Relaxed structures from a DFT study of Co(CO)3(NO) adsorbed on bare α-Al2O3(0001)

They can include metastable forms and reference structures, such as a clean host or a free molecule. Learned potentials proposed many of the starting structures, and made any amorphous part.

A slab (Al56C3CoNO88), relaxed in r2SCAN+rVV10 with the first 35 atoms held:
149
Lattice="12.5758 0 0 -6.2879 10.891 0 0 0 28" pbc="T T F"
Al 0.001 0 5
Al 8.085 1.556 5
Al 3.594 3.112 5
Al -0.897 4.668 5
Al 7.187 6.224 5
Al 2.696 7.78 5
Al -1.796 9.335 5
O 11.002 0.59 5.137
O 1.299 1.069 5.137
O 3.871 1.453 5.137
O 6.511 2.146 5.137
O 9.383 2.625 5.137
O -0.621 3.009 5.137
O 2.019 3.702 5.137
O 4.892 4.181 5.137
O 7.464 4.565 5.137
O -2.472 5.258 5.137
O 0.401 5.737 5.137
O 2.972 6.121 5.137
O 5.612 6.814 5.137
O -4.091 7.293 5.137
O -1.519 7.677 5.137
O 1.121 8.369 5.137
O 3.994 8.848 5.137
O 6.565 9.233 5.137
O -3.37 9.925 5.137
O -0.498 10.404 5.137
O 2.074 10.789 5.137
Al 5.391 1.038 6.002
Al 0.899 2.594 6.002
Al 8.984 4.149 6.002
Al 4.492 5.705 6.002
Al 0.001 7.261 6.002
Al -4.49 8.817 6.002
Al 3.594 10.373 6.002
Al 2.695 0.518 6.287
Al 10.782 2.075 6.279
Al 6.287 3.633 6.282
Al 1.797 5.187 6.284
Al -2.696 6.742 6.286
Al 5.395 8.297 6.281
Al 0.896 9.854 6.281
O 4.288 0.061 7.292
O 6.791 0.553 7.291
O 9.599 0.94 7.269
O -0.213 1.614 7.28
O 2.298 2.117 7.276
O 5.103 2.489 7.278
O 7.87 3.179 7.273
O 10.386 3.671 7.279
O 0.608 4.041 7.274
O 3.374 4.73 7.279
O 5.891 5.231 7.28
O 8.693 5.597 7.276
O -1.12 6.295 7.292
O 1.398 6.788 7.284
O 4.203 7.161 7.278
O 6.97 7.841 7.279
O -3.085 8.332 7.29
O -0.292 8.71 7.291
O 2.48 9.399 7.278
O 4.996 9.898 7.276
O -4.773 10.267 7.281
Al 8.09 1.575 8.157
Al 3.592 3.108 8.171
Al -0.898 4.667 8.165
Al 7.188 6.225 8.179
Al 2.697 7.78 8.162
Al -1.802 9.329 8.174
Al -6.276 10.887 8.179
Al 5.382 1.042 8.606
Al 0.893 2.584 8.579
Al 8.979 4.157 8.584
Al 4.488 5.707 8.579
Al -0.013 7.25 8.619
Al -4.498 8.81 8.616
Al 3.628 10.377 8.559
O 8.407 0.133 9.423
O 11.174 0.478 9.474
O 1.114 0.974 9.48
O 3.865 1.659 9.462
O 6.696 2.034 9.456
O 9.192 2.538 9.479
O -0.614 3.203 9.48
O 2.177 3.583 9.478
O 4.695 4.09 9.463
O 7.468 4.765 9.482
O -2.307 5.146 9.473
O 0.209 5.615 9.454
O 2.966 6.338 9.461
O 5.771 6.704 9.478
O 8.296 7.177 9.463
O 1.269 8.281 9.48
O 3.787 8.769 9.482
O 6.552 9.445 9.46
O -3.181 9.823 9.456
O -0.668 10.253 9.518
O -1.481 7.904 9.564
Al 0.982 9.936 10.285
Al 1.784 5.18 10.443
Al 2.692 0.51 10.486
Al 10.77 2.056 10.475
Al 6.273 3.632 10.467
Al -2.707 6.747 10.505
Al 5.39 8.3 10.48
Al 3.592 3.099 10.749
Al -0.922 4.651 10.726
Al 2.653 7.775 10.745
Al 8.058 1.569 10.751
Al 7.182 6.245 10.763
Al -1.89 9.335 10.761
Al 6.295 10.87 10.764
O 6.919 0.392 11.54
O 9.572 1.113 11.608
O -0.405 1.514 11.62
O 2.467 2.001 11.628
O 5.115 2.687 11.578
O 7.663 3.067 11.639
O -2.036 3.54 11.611
O 0.598 4.265 11.636
O 3.183 4.636 11.601
O 6.052 5.123 11.613
O 8.69 5.8 11.636
O -1.317 6.152 11.61
O 1.555 6.658 11.584
O 4.177 7.374 11.618
O 6.775 7.764 11.615
O -2.991 8.229 11.604
O 2.202 9.309 11.588
O 5.139 9.782 11.626
O -4.762 10.442 11.603
O -2.164 10.866 11.616
Al 0.887 2.595 11.737
Al 8.967 4.14 11.75
Al 4.477 5.713 11.744
Al 3.551 10.343 11.742
Al 5.402 1.062 11.98
Al -4.533 8.811 12.083
Al 0.039 6.923 12.256
O -0.537 8.735 12.294
C -0.726 8.54 13.598
O 5.451 1.143 13.938
O -0.181 7.444 13.987
O -4.385 8.837 14.005
C 5.064 0.167 14.472
N -3.322 9.113 14.514
Co -1.795 9.5 14.848
C -0.839 8.989 16.291
O -0.257 8.671 17.214

A slab (Al56C3CoNO88), relaxed in r2SCAN+rVV10 with the first 35 atoms held:
149
Lattice="12.5758 0 0 -6.2879 10.891 0 0 0 28" pbc="T T F"
Al 0.001 0 5
Al 8.085 1.556 5
Al 3.594 3.112 5
Al -0.897 4.668 5
Al 7.187 6.224 5
Al 2.696 7.78 5
Al -1.796 9.335 5
O 11.002 0.59 5.137
O 1.299 1.069 5.137
O 3.871 1.453 5.137
O 6.511 2.146 5.137
O 9.383 2.625 5.137
O -0.621 3.009 5.137
O 2.019 3.702 5.137
O 4.892 4.181 5.137
O 7.464 4.565 5.137
O -2.472 5.258 5.137
O 0.401 5.737 5.137
O 2.972 6.121 5.137
O 5.612 6.814 5.137
O -4.091 7.293 5.137
O -1.519 7.677 5.137
O 1.121 8.369 5.137
O 3.994 8.848 5.137
O 6.565 9.233 5.137
O -3.37 9.925 5.137
O -0.498 10.404 5.137
O 2.074 10.789 5.137
Al 5.391 1.038 6.002
Al 0.899 2.594 6.002
Al 8.984 4.149 6.002
Al 4.492 5.705 6.002
Al 0.001 7.261 6.002
Al -4.49 8.817 6.002
Al 3.594 10.373 6.002
Al 2.696 0.52 6.284
Al 10.781 2.075 6.283
Al 6.288 3.632 6.284
Al 1.797 5.187 6.284
Al -2.693 6.742 6.284
Al 5.39 8.298 6.284
Al 0.898 9.853 6.283
O 4.277 0.06 7.283
O 6.794 0.561 7.284
O 9.594 0.935 7.285
O -0.216 1.617 7.281
O 2.303 2.115 7.282
O 5.103 2.487 7.28
O 7.869 3.173 7.285
O 10.383 3.673 7.28
O 0.612 4.043 7.278
O 3.38 4.732 7.278
O 5.895 5.228 7.281
O 8.694 5.602 7.283
O -1.115 6.284 7.282
O 1.4 6.785 7.279
O 4.204 7.16 7.282
O 6.973 7.843 7.28
O -3.091 8.341 7.28
O -0.287 8.714 7.281
O 2.482 9.399 7.28
O 4.997 9.897 7.283
O -4.778 10.267 7.28
Al 0.005 0.003 8.176
Al 8.085 1.556 8.18
Al 3.595 3.117 8.173
Al -0.894 4.665 8.173
Al 7.183 6.227 8.176
Al 2.691 7.778 8.173
Al -1.796 9.331 8.176
Al 5.388 1.036 8.576
Al 0.902 2.594 8.595
Al 8.983 4.152 8.576
Al 4.491 5.707 8.595
Al 0 7.259 8.595
Al -4.49 8.817 8.577
Al 3.596 10.372 8.576
O 8.381 0.101 9.486
O 11.172 0.474 9.483
O 1.113 0.967 9.469
O 3.887 1.657 9.484
O 6.678 2.028 9.486
O 9.198 2.54 9.486
O -0.614 3.219 9.472
O 2.201 3.595 9.469
O 4.707 4.082 9.472
O 7.479 4.77 9.483
O -2.304 5.142 9.484
O 0.218 5.633 9.469
O 2.974 6.332 9.469
O 5.794 6.704 9.469
O 8.302 7.206 9.484
O -1.515 7.889 9.469
O 1.299 8.259 9.472
O 3.81 8.761 9.483
O 6.582 9.435 9.484
O -3.204 9.81 9.484
O -0.683 10.316 9.483
Al 2.689 0.527 10.476
Al 10.792 2.08 10.478
Al 6.279 3.638 10.478
Al 1.797 5.187 10.467
Al -2.684 6.744 10.476
Al 5.387 8.289 10.476
Al 0.898 9.842 10.478
Al 0.004 0.004 10.757
Al 8.085 1.556 10.764
Al 3.585 3.125 10.751
Al -0.882 4.669 10.751
Al 7.182 6.224 10.757
Al 2.689 7.766 10.751
Al -1.794 9.331 10.757
O 6.967 0.443 11.623
O 9.609 1.144 11.623
O -0.394 1.527 11.619
O 2.466 2.013 11.612
O 5.104 2.705 11.629
O 7.681 3.082 11.623
O -2.005 3.564 11.63
O 0.63 4.244 11.63
O 3.197 4.647 11.63
O 6.062 5.119 11.619
O 8.708 5.813 11.621
O -1.285 6.194 11.612
O 1.565 6.669 11.63
O 4.211 7.352 11.612
O 6.783 7.744 11.629
O -2.91 8.225 11.629
O -0.276 8.914 11.619
O 2.294 9.291 11.629
O 5.172 9.78 11.621
O -4.768 10.481 11.629
O -2.2 10.858 11.621
Al 5.388 1.04 11.687
Al 8.987 4.15 11.687
Al -4.49 8.817 11.698
Al 3.593 10.37 11.687
Al 0.897 2.584 11.893
Al 4.502 5.708 11.893
Al -0.006 7.268 11.893
O 1.015 2.756 14.035
O 4.295 5.725 14.034
O 0.084 7.082 14.034
C 1.319 3.703 14.611
C 3.322 5.516 14.609
C 0.751 6.345 14.609
Co 1.798 5.189 15.436
N 1.8 5.195 17.081
O 1.803 5.201 18.226

A slab (Al56C3CoNO88), relaxed in r2SCAN+rVV10 with the first 35 atoms held:
149
Lattice="12.5758 0 0 -6.2879 10.891 0 0 0 28" pbc="T T F"
Al 0.001 0 5
Al 8.085 1.556 5
Al 3.594 3.112 5
Al -0.897 4.668 5
Al 7.187 6.224 5
Al 2.696 7.78 5
Al -1.796 9.335 5
O 11.002 0.59 5.137
O 1.299 1.069 5.137
O 3.871 1.453 5.137
O 6.511 2.146 5.137
O 9.383 2.625 5.137
O -0.621 3.009 5.137
O 2.019 3.702 5.137
O 4.892 4.181 5.137
O 7.464 4.565 5.137
O -2.472 5.258 5.137
O 0.401 5.737 5.137
O 2.972 6.121 5.137
O 5.612 6.814 5.137
O -4.091 7.293 5.137
O -1.519 7.677 5.137
O 1.121 8.369 5.137
O 3.994 8.848 5.137
O 6.565 9.233 5.137
O -3.37 9.925 5.137
O -0.498 10.404 5.137
O 2.074 10.789 5.137
Al 5.391 1.038 6.002
Al 0.899 2.594 6.002
Al 8.984 4.149 6.002
Al 4.492 5.705 6.002
Al 0.001 7.261 6.002
Al -4.49 8.817 6.002
Al 3.594 10.373 6.002
Al 2.697 0.519 6.284
Al 10.779 2.075 6.284
Al 6.29 3.63 6.284
Al 1.798 5.187 6.283
Al -2.694 6.742 6.284
Al 5.39 8.299 6.284
Al 0.9 9.855 6.284
O 4.275 0.063 7.282
O 6.79 0.561 7.279
O 9.595 0.932 7.279
O -0.213 1.62 7.281
O 2.298 2.118 7.28
O 5.102 2.492 7.282
O 7.872 3.176 7.279
O 10.387 3.672 7.282
O 0.61 4.048 7.284
O 3.377 4.728 7.284
O 5.892 5.229 7.281
O 8.697 5.603 7.282
O -1.11 6.288 7.28
O 1.405 6.785 7.284
O 4.205 7.154 7.28
O 6.972 7.84 7.285
O -3.087 8.341 7.285
O -0.286 8.712 7.281
O 2.479 9.396 7.282
O 4.996 9.895 7.282
O -4.779 10.27 7.284
Al 12.572 0.003 8.177
Al 8.086 1.557 8.17
Al 3.593 3.108 8.177
Al -0.901 4.671 8.177
Al 7.188 6.219 8.177
Al 2.7 7.781 8.177
Al -1.791 9.339 8.177
Al 5.393 1.04 8.595
Al 0.898 2.596 8.576
Al 8.985 4.147 8.595
Al 4.492 5.703 8.576
Al 0.004 7.262 8.576
Al -4.49 8.818 8.578
Al 3.591 10.374 8.595
O 8.364 0.109 9.47
O 11.181 0.48 9.472
O 1.114 0.986 9.488
O 3.876 1.666 9.469
O 6.692 2.04 9.47
O 9.2 2.522 9.47
O -0.605 3.213 9.485
O 2.185 3.586 9.485
O 4.708 4.093 9.485
O 7.47 4.776 9.473
O -2.29 5.148 9.469
O 0.218 5.652 9.485
O 2.99 6.324 9.486
O 5.778 6.695 9.488
O 8.3 7.204 9.483
O -1.498 7.88 9.488
O 1.29 8.255 9.486
O 3.808 8.747 9.469
O 6.581 9.439 9.483
O -3.199 9.81 9.483
O -0.682 10.306 9.473
Al 2.704 0.522 10.477
Al 10.767 2.071 10.474
Al 6.3 3.622 10.475
Al 1.798 5.187 10.482
Al -2.695 6.736 10.477
Al 5.385 8.304 10.477
Al 0.903 9.869 10.475
Al 8.086 1.557 10.744
Al 12.568 0.003 10.758
Al 3.604 3.106 10.758
Al -0.908 4.664 10.757
Al 7.191 6.216 10.759
Al 2.698 7.792 10.758
Al -1.789 9.344 10.759
O 6.962 0.46 11.63
O 9.598 1.132 11.629
O -0.409 1.524 11.632
O 2.481 2.003 11.629
O 5.123 2.687 11.614
O 7.698 3.079 11.63
O -2.03 3.558 11.614
O 0.617 4.255 11.623
O 3.196 4.631 11.623
O 6.074 5.108 11.632
O 8.709 5.803 11.62
O -1.301 6.188 11.629
O 1.581 6.676 11.623
O 4.214 7.371 11.629
O 6.786 7.744 11.621
O -2.91 8.229 11.621
O -0.271 8.93 11.633
O 2.301 9.318 11.615
O 5.164 9.786 11.62
O -4.769 10.48 11.621
O -2.19 10.865 11.62
Al 0.899 2.592 11.685
Al 4.494 5.707 11.686
Al 0 7.263 11.686
Al -4.49 8.818 11.704
Al 5.384 1.037 11.894
Al 8.986 4.158 11.894
Al 3.6 10.368 11.894
O 5.574 1.141 14.04
O 8.98 3.96 14.04
O 3.433 10.493 14.038
C 9.087 0.367 14.615
C 6.552 1.308 14.619
C 8.635 3.03 14.62
Co 8.093 1.567 15.443
N 8.103 1.56 17.088
O 8.117 1.555 18.233
